Relaxed surfaces of CaNaPd8Al2 (P4/nmm)

Miller indices refer to the conventional cell with roughly a = 5.8 Å, c = 11.3 Å. A slab's termination, or an adsorbate's site, needn't be the most stable one. Unless it was free, the lattice is the bulk crystal's, which may come from another functional.

A (001) slab (4 Al, 2 Ca, 2 Na and 16 Pd atoms), relaxed in r2SCAN with the first 8 atoms held:
24
Lattice="5.7935 0 0 0 5.7935 0 0 0 24.2153" pbc="T T F"
Ca 1.448 1.448 11.487
Na 4.345 4.345 11.509
Pd 4.345 1.448 11.568
Pd 1.448 4.345 11.568
Pd 2.912 2.912 13.632
Pd 5.778 2.912 13.632
Pd 2.912 5.778 13.632
Pd 5.778 5.778 13.632
Na 1.448 1.448 7.323
Ca 4.345 4.345 7.435
Pd 4.345 1.448 7.817
Pd 1.448 4.345 7.817
Pd 2.907 2.907 9.566
Pd 5.783 2.907 9.566
Pd 2.907 5.783 9.566
Pd 5.783 5.783 9.566
Al 1.448 1.448 15.163
Al 4.345 1.448 15.191
Al 1.448 4.345 15.191
Al 4.345 4.345 15.228
Pd 0.006 0.006 16.701
Pd 2.89 0.006 16.701
Pd 0.006 2.89 16.701
Pd 2.89 2.89 16.701

A (102) slab (12 Al, 6 Ca, 6 Na and 48 Pd atoms), relaxed in r2SCAN with the first 27 atoms held:
72
Lattice="5.7935 0 0 0 16.156 0 0 0 26.651" pbc="T T F"
Pd 0.015 14.928 11.066
Pd 2.882 14.928 11.066
Pd 4.345 1.238 11.547
Na 1.448 1.279 11.59
Pd 0 3.691 11.993
Pd 2.897 3.691 11.993
Pd 1.448 6.144 12.439
Na 4.345 6.102 12.397
Pd 2.912 8.609 12.92
Pd 5.778 8.609 12.92
Al 1.448 10.696 12.967
Al 4.345 10.73 13.003
Pd 0.015 12.829 13.106
Pd 2.882 12.829 13.106
Pd 1.448 15.316 13.566
Ca 4.345 15.373 13.625
Pd 0 1.613 14.012
Pd 2.897 1.613 14.012
Ca 1.448 4.009 14.399
Pd 4.345 4.066 14.458
Pd 2.912 6.554 14.918
Pd 5.778 6.554 14.918
Al 1.448 8.652 15.021
Al 4.345 8.687 15.057
Pd 0.015 10.773 15.104
Pd 2.882 10.773 15.104
Pd 4.345 13.239 15.585
Na 4.345 11.056 7.174
Na 1.448 6.037 7.465
Pd 4.345 6.537 8.124
Pd 2.926 8.729 8.119
Pd 5.764 8.729 8.119
Pd 1.448 10.839 8.512
Pd 2.916 13.048 8.867
Pd 5.774 13.048 8.867
Al 1.448 15.075 8.903
Al 4.345 15.135 8.953
Pd 0.05 0.905 9.182
Pd 2.847 0.905 9.182
Ca 4.345 3.446 9.22
Pd 1.448 3.308 9.611
Pd 0.041 5.668 10.085
Pd 2.855 5.668 10.085
Ca 1.448 8.12 10.362
Pd 4.345 8.236 10.419
Pd 2.935 10.718 10.832
Pd 5.755 10.718 10.832
Al 1.448 12.81 10.961
Al 4.345 12.86 10.989
Na 1.448 13.309 15.536
Pd 0.056 15.746 16.03
Pd 2.841 15.746 16.03
Na 4.345 1.958 16.374
Pd 1.448 1.965 16.522
Pd 2.916 4.447 16.881
Pd 5.774 4.447 16.881
Al 1.448 6.537 17.016
Al 4.345 6.592 17.043
Pd 0.032 8.695 17.148
Pd 2.865 8.695 17.148
Pd 1.448 11.223 17.462
Ca 4.345 11.213 17.941
Pd 0.001 13.666 17.887
Pd 2.896 13.666 17.887
Pd 4.345 16.064 18.347
Pd 2.953 2.399 18.822
Pd 5.737 2.399 18.822
Ca 1.448 15.962 18.76
Al 1.448 4.353 18.998
Al 4.345 4.413 19.056
Pd 0.014 6.458 19.104
Pd 2.883 6.458 19.104

A (203) slab (20 Al, 10 Ca, 10 Na and 80 Pd atoms), relaxed in r2SCAN:
120
Lattice="5.7935 0 0 0 28.4448 0 0 0 24.6315" pbc="T T F"
Na 1.448 6.477 7.228
Na 4.345 11.404 7.352
Ca 4.345 20.716 7.365
Ca 1.448 25.569 7.512
Pd 2.921 3.88 7.604
Pd 5.77 3.88 7.604
Al 1.448 1.867 7.743
Al 1.448 16.105 7.703
Al 4.345 16.132 7.731
Pd 0.047 18.123 7.66
Pd 2.85 18.123 7.66
Al 4.345 1.9 7.754
Pd 4.345 6.429 7.765
Pd 1.448 20.659 7.767
Pd 2.943 8.881 7.886
Pd 5.747 8.881 7.886
Pd 0.021 14.025 7.933
Pd 2.876 14.025 7.933
Pd 0.007 23.128 7.909
Pd 2.89 23.128 7.909
Pd 2.929 28.222 7.931
Pd 5.761 28.222 7.931
Pd 1.448 11.454 7.955
Pd 4.345 25.627 7.968
Pd 0.02 2.118 9.88
Pd 2.877 2.118 9.88
Pd 1.448 4.65 9.873
Pd 0.009 16.382 9.861
Pd 2.888 16.382 9.861
Pd 4.345 18.887 9.891
Al 4.345 0.032 10.028
Ca 4.345 4.686 10.014
Pd 0.052 7.092 10.016
Pd 2.845 7.092 10.016
Al 1.448 14.276 10.013
Al 4.345 14.299 9.998
Na 1.448 18.911 10.023
Pd 2.952 21.312 10.01
Pd 5.738 21.312 10.01
Al 1.448 28.427 9.973
Ca 1.448 9.579 10.115
Pd 4.345 9.718 10.124
Pd 1.448 23.923 10.132
Pd 2.922 12.18 10.189
Pd 5.769 12.18 10.189
Na 4.345 23.808 10.182
Pd 0 26.359 10.229
Pd 2.897 26.359 10.229
Pd 0.02 0.352 12.09
Pd 2.877 0.352 12.09
Pd 0.005 14.567 12.092
Pd 2.892 14.567 12.092
Na 1.448 2.932 12.302
Pd 4.345 2.879 12.254
Pd 0 5.372 12.316
Pd 2.897 5.372 12.316
Na 4.345 7.813 12.329
Al 1.448 12.454 12.281
Al 4.345 12.488 12.305
Pd 1.448 17.11 12.253
Ca 4.345 17.172 12.324
Pd 0 19.595 12.316
Pd 2.897 19.595 12.316
Ca 1.448 22.018 12.308
Al 1.448 26.701 12.326
Pd 1.448 7.866 12.378
Pd 4.345 22.079 12.379
Al 4.345 26.736 12.351
Pd 2.917 10.393 12.542
Pd 5.773 10.393 12.542
Pd 2.902 24.623 12.539
Pd 5.789 24.623 12.539
Pd 0 12.83 14.403
Pd 2.897 12.83 14.403
Na 1.448 15.382 14.45
Pd 0.025 27.009 14.442
Pd 2.872 27.009 14.442
Pd 1.448 1.027 14.508
Ca 4.345 1.166 14.516
Pd 4.345 15.266 14.5
Pd 2.948 3.653 14.616
Pd 5.742 3.653 14.616
Ca 1.448 6.059 14.618
Al 1.448 10.713 14.604
Pd 0.055 17.878 14.621
Pd 2.841 17.878 14.621
Na 4.345 20.279 14.608
Al 1.448 24.89 14.634
Al 4.345 24.914 14.618
Al 4.345 10.762 14.658
Pd 1.448 20.302 14.74
Pd 4.345 6.095 14.758
Pd 2.917 8.627 14.751
Pd 5.774 8.627 14.751
Pd 2.905 22.808 14.77
Pd 5.785 22.808 14.77
Pd 0.046 1.863 16.746
Pd 2.851 1.863 16.746
Pd 0.033 10.968 16.7
Pd 2.864 10.968 16.7
Pd 1.448 13.562 16.664
Pd 2.904 16.062 16.723
Pd 5.787 16.062 16.723
Pd 2.918 25.165 16.698
Pd 5.773 25.165 16.698
Pd 4.345 27.735 16.676
Pd 1.448 4.316 16.866
Al 1.448 8.845 16.877
Al 4.345 8.878 16.888
Pd 4.345 18.53 16.864
Al 1.448 23.058 16.9
Al 4.345 23.085 16.928
Pd 0.024 6.865 17.027
Pd 2.873 6.865 17.027
Pd 2.944 21.067 16.971
Pd 5.747 21.067 16.971
Ca 4.345 13.621 17.119
Ca 1.448 18.474 17.267
Na 1.448 27.785 17.279
Na 4.345 4.268 17.404

A (101) slab (8 Al, 4 Ca, 4 Na and 32 Pd atoms), relaxed in r2SCAN:
48
Lattice="5.7935 0 0 0 12.6618 0 0 0 25.3229" pbc="T T F"
Na 1.389 10.329 7.552
Pd 4.279 12.399 7.89
Pd 4.285 9.849 8.042
Pd 2.827 7.61 8.333
Pd 5.744 7.61 8.334
Al 1.389 5.669 8.822
Al 4.286 5.737 8.832
Ca 1.389 1.02 9.261
Pd 2.861 3.71 9.385
Pd 5.709 3.71 9.386
Pd 4.286 1.348 9.856
Pd 2.845 11.337 9.985
Pd 5.723 11.339 9.983
Pd 1.388 8.929 10.385
Ca 4.286 8.885 10.614
Pd 2.821 6.373 10.884
Pd 5.75 6.373 10.885
Al 1.389 4.317 11.379
Al 4.286 4.322 11.385
Pd 2.81 2.298 11.958
Pd 5.762 2.298 11.958
Pd 1.389 12.487 12.078
Na 4.286 12.386 12.242
Pd 2.837 10.011 12.661
Pd 5.734 10.011 12.662
Na 1.389 7.636 13.081
Pd 4.285 7.535 13.245
Pd 2.865 5.062 13.365
Pd 5.707 5.062 13.365
Al 1.389 3.038 13.938
Al 4.286 3.043 13.944
Pd 2.854 0.987 14.438
Pd 5.718 0.988 14.439
Ca 1.389 11.137 14.709
Pd 4.285 11.092 14.938
Pd 2.826 8.683 15.34
Pd 5.742 8.685 15.338
Pd 1.389 6.013 15.467
Pd 2.813 3.65 15.937
Pd 5.758 3.65 15.938
Ca 4.285 6.34 16.062
Al 1.389 1.623 16.491
Al 4.286 1.691 16.501
Pd 2.847 12.412 16.989
Pd 5.724 12.411 16.99
Pd 1.388 10.173 17.281
Pd 1.382 7.622 17.433
Na 4.286 9.692 17.771
